Relaxed structures: Ti3Ru4Zn

Films of Ti3Ru4Zn with (11-20) faces were cut to different thicknesses. Each has the bulk's composition, and bare surfaces. Indices refer to the conventional cell of the ordered crystal (R-3m). On the cubic axes of the simpler crystal in which Ti and Zn aren't told apart, (11-20) is of the type {110}. The in-plane lattice was held at the bulk's, and all atoms relaxed.

Ti3Ru4Zn (R-3m), relaxed in r2SCAN:
{"group": "R-3m", "cell": {"a": 4.321, "c": 20.909}, "sites": [["Ru", "6c", 0, 0, 0.1216], ["Ru", "6c", 0, 0, 0.3743], ["Ti", "3a", 0, 0, 0], ["Ti", "6c", 0, 0, 0.2448], ["Zn", "3b", 0, 0, 0.5]]}

The (11-20) surface of Ti3Ru4Zn (R-3m), 4.3 Å film, relaxed in r2SCAN:
16
Lattice="7.403 0.0004 0 -2.5223 7.046 0 0 0 15.1481" pbc="T T F"
Zn 3.702 0 6.36
Ti -1.261 3.523 6.492
Ru 6.165 0.925 6.615
Ti 1.276 1.758 6.58
Ru 3.787 2.635 6.601
Ru 1.094 4.411 6.601
Ti 3.605 5.288 6.58
Ru -1.284 6.121 6.615
Ru 2.355 0.888 8.547
Ru -0.023 2.598 8.533
Ru 4.904 4.448 8.533
Ru 2.526 6.158 8.547
Ti 4.866 1.765 8.568
Ti 0.015 5.281 8.568
Ti 0 0 8.656
Zn 2.44 3.523 8.788

The (11-20) surface of Ti3Ru4Zn (R-3m), 4.3 Å film, relaxed in PBEsol:
16
Lattice="7.3618 0.0014 0 -2.5073 7.0041 0 0 0 15.1481" pbc="T T F"
Zn 3.681 0.001 6.301
Ti -1.254 3.502 6.498
Ru 6.128 0.92 6.624
Ti 1.274 1.726 6.556
Ru 3.757 2.617 6.637
Ru 1.098 4.388 6.637
Ti 3.581 5.28 6.556
Ru -1.274 6.086 6.624
Ru 2.351 0.886 8.512
Ru -0.02 2.584 8.524
Ru 4.875 4.422 8.524
Ru 2.503 6.12 8.512
Ti 4.835 1.778 8.592
Ti 0.02 5.228 8.592
Ti 0 0 8.65
Zn 2.427 3.503 8.847

The (11-20) surface of Ti3Ru4Zn (R-3m), 6.4 Å film, relaxed in r2SCAN:
24
Lattice="7.403 0.0004 0 -2.5223 7.046 0 0 0 17.2963" pbc="T T F"
Zn 3.702 0 6.381
Ru 3.808 2.693 6.55
Ti -1.261 3.523 6.463
Ru 1.073 4.354 6.55
Ru 6.213 0.958 6.596
Ti 1.295 1.794 6.585
Ti 3.586 5.252 6.585
Ru -1.333 6.088 6.596
Ti 0 0 8.648
Ru 2.445 0.875 8.648
Ti 4.867 1.734 8.648
Ru -0.023 2.64 8.648
Zn 2.44 3.523 8.648
Ru 4.904 4.407 8.648
Ti 0.013 5.313 8.648
Ru 2.436 6.171 8.648
Ru 6.213 0.958 10.701
Ti 1.295 1.794 10.711
Ru 3.808 2.693 10.747
Ru 1.073 4.354 10.747
Ti 3.586 5.252 10.711
Ru -1.333 6.088 10.701
Ti -1.261 3.523 10.834
Zn 3.702 0 10.915

The (11-20) surface of Ti3Ru4Zn (R-3m), 6.4 Å film, relaxed in PBEsol:
24
Lattice="7.3618 0.0014 0 -2.5073 7.0041 0 0 0 17.2963" pbc="T T F"
Zn 3.681 0.001 6.358
Ti -1.254 3.502 6.483
Ru 6.174 0.944 6.613
Ti 1.303 1.764 6.587
Ru 3.782 2.673 6.569
Ru 1.073 4.333 6.569
Ti 3.552 5.241 6.587
Ru -1.32 6.061 6.613
Ti 0 0 8.648
Ru 2.438 0.868 8.648
Ti 4.841 1.725 8.648
Ru -0.022 2.624 8.648
Zn 2.427 3.503 8.648
Ru 4.877 4.382 8.648
Ti 0.014 5.28 8.648
Ru 2.417 6.138 8.648
Ru 6.174 0.944 10.683
Ti 1.303 1.764 10.709
Ru 3.782 2.673 10.727
Ru 1.073 4.333 10.727
Ti 3.552 5.241 10.709
Ru -1.32 6.061 10.683
Ti -1.254 3.502 10.813
Zn 3.681 0.001 10.938

The (11-20) surface of Ti3Ru4Zn (R-3m), 8.6 Å film, relaxed in r2SCAN:
32
Lattice="7.403 0.0004 0 -2.5223 7.046 0 0 0 19.4444" pbc="T T F"
Zn 3.702 0 6.383
Ru 3.816 2.673 6.526
Ti -1.261 3.523 6.507
Ru 1.065 4.373 6.526
Ru 6.193 0.938 6.588
Ti 1.297 1.777 6.589
Ti 3.583 5.27 6.589
Ru -1.312 6.109 6.588
Ru 2.421 0.862 8.647
Ti 4.833 1.739 8.623
Ru -0.035 2.633 8.646
Zn 2.44 3.523 8.62
Ru 4.916 4.413 8.646
Ti 0.047 5.307 8.623
Ru 2.46 6.184 8.647
Ti 0 0 8.651
Zn 3.702 0 10.824
Ru 6.177 0.89 10.798
Ti 1.308 1.784 10.821
Ru 3.721 2.661 10.797
Ti -1.261 3.523 10.793
Ru 1.16 4.385 10.797
Ti 3.572 5.262 10.821
Ru -1.296 6.156 10.798
Ti 0 0 12.938
Ru 2.326 0.85 12.918
Ti 4.844 1.747 12.855
Ru -0.051 2.586 12.856
Ru 4.932 4.461 12.856
Ti 0.036 5.3 12.855
Ru 2.555 6.196 12.918
Zn 2.44 3.523 13.062

The (11-20) surface of Ti3Ru4Zn (R-3m), 8.6 Å film, relaxed in PBEsol:
32
Lattice="7.3618 0.0014 0 -2.5073 7.0041 0 0 0 19.4444" pbc="T T F"
Zn 3.681 0.001 6.368
Ti -1.254 3.502 6.516
Ru 6.157 0.926 6.612
Ti 1.295 1.752 6.593
Ru 3.79 2.653 6.557
Ru 1.064 4.353 6.557
Ti 3.56 5.253 6.593
Ru -1.302 6.079 6.612
Ti 4.804 1.732 8.632
Ru -0.034 2.617 8.649
Zn 2.427 3.503 8.632
Ru 4.889 4.388 8.649
Ti 0.05 5.273 8.632
Ti 0 0 8.662
Ru 2.406 0.855 8.652
Ru 2.449 6.15 8.652
Zn 3.681 0.001 10.813
Ru 6.143 0.886 10.796
Ti 1.304 1.771 10.812
Ru 3.703 2.648 10.792
Ti -1.254 3.502 10.782
Ru 1.152 4.357 10.792
Ti 3.551 5.234 10.812
Ru -1.288 6.12 10.796
Ru -0.048 2.577 12.832
Ru 4.903 4.428 12.832
Ti 0 0 12.928
Ru 2.318 0.851 12.887
Ti 4.813 1.751 12.851
Ti 0.041 5.255 12.851
Ru 2.536 6.155 12.887
Zn 2.427 3.503 13.077

The (11-20) surface of Ti3Ru4Zn (R-3m), 10.7 Å film, relaxed in r2SCAN:
40
Lattice="7.403 0.0004 0 -2.5223 7.046 0 0 0 21.5925" pbc="T T F"
Zn 3.702 0 6.381
Ru 3.813 2.671 6.527
Ti -1.261 3.523 6.512
Ru 1.068 4.376 6.527
Ru 6.197 0.941 6.576
Ti 1.298 1.779 6.59
Ti 3.582 5.268 6.59
Ru -1.316 6.106 6.576
Ru 2.42 0.865 8.636
Ti 4.842 1.734 8.626
Ru -0.034 2.637 8.642
Zn 2.44 3.523 8.628
Ru 4.914 4.409 8.642
Ti 0.039 5.313 8.626
Ru 2.461 6.182 8.636
Ti 0 0 8.655
Zn 3.702 0 10.796
Ru 6.187 0.897 10.796
Ti 1.332 1.783 10.796
Ru 3.734 2.669 10.796
Ti -1.261 3.523 10.796
Ru 1.147 4.377 10.796
Ti 3.549 5.263 10.796
Ru -1.306 6.149 10.796
Ti 0 0 12.937
Ru 2.42 0.865 12.956
Ti 4.842 1.734 12.966
Ru -0.034 2.637 12.951
Zn 2.44 3.523 12.964
Ru 4.914 4.409 12.951
Ti 0.039 5.313 12.966
Ru 2.461 6.182 12.956
Ru 6.197 0.941 15.016
Ti 1.298 1.779 15.003
Ti 3.582 5.268 15.003
Ru -1.316 6.106 15.016
Ru 3.813 2.671 15.066
Ti -1.261 3.523 15.08
Ru 1.068 4.376 15.066
Zn 3.702 0 15.211

The (11-20) surface of Ti3Ru4Zn (R-3m), 10.7 Å film, relaxed in PBEsol:
40
Lattice="7.3618 0.0014 0 -2.5073 7.0041 0 0 0 21.5925" pbc="T T F"
Zn 3.681 0.001 6.374
Ti -1.254 3.502 6.53
Ru 6.16 0.929 6.609
Ti 1.297 1.757 6.601
Ru 3.788 2.651 6.564
Ru 1.067 4.355 6.564
Ti 3.558 5.248 6.601
Ru -1.305 6.077 6.609
Ru 2.409 0.859 8.648
Ti 4.816 1.725 8.64
Zn 2.427 3.503 8.647
Ti 0.038 5.28 8.64
Ru 2.446 6.147 8.648
Ti 0 0 8.667
Ru -0.032 2.621 8.65
Ru 4.886 4.385 8.65
Zn 3.681 0.001 10.796
Ru 6.154 0.894 10.796
Ti 1.326 1.769 10.796
Ru 3.718 2.656 10.796
Ti -1.254 3.502 10.796
Ru 1.137 4.35 10.796
Ti 3.529 5.237 10.796
Ru -1.299 6.112 10.796
Ti 0 0 12.925
Ru 2.409 0.859 12.945
Ru -0.032 2.621 12.942
Zn 2.427 3.503 12.946
Ru 4.886 4.385 12.942
Ru 2.446 6.147 12.945
Ti 4.816 1.725 12.952
Ti 0.038 5.28 12.952
Ru 6.16 0.929 14.984
Ti 1.297 1.757 14.992
Ru 3.788 2.651 15.028
Ru 1.067 4.355 15.028
Ti 3.558 5.248 14.992
Ru -1.305 6.077 14.984
Ti -1.254 3.502 15.063
Zn 3.681 0.001 15.219
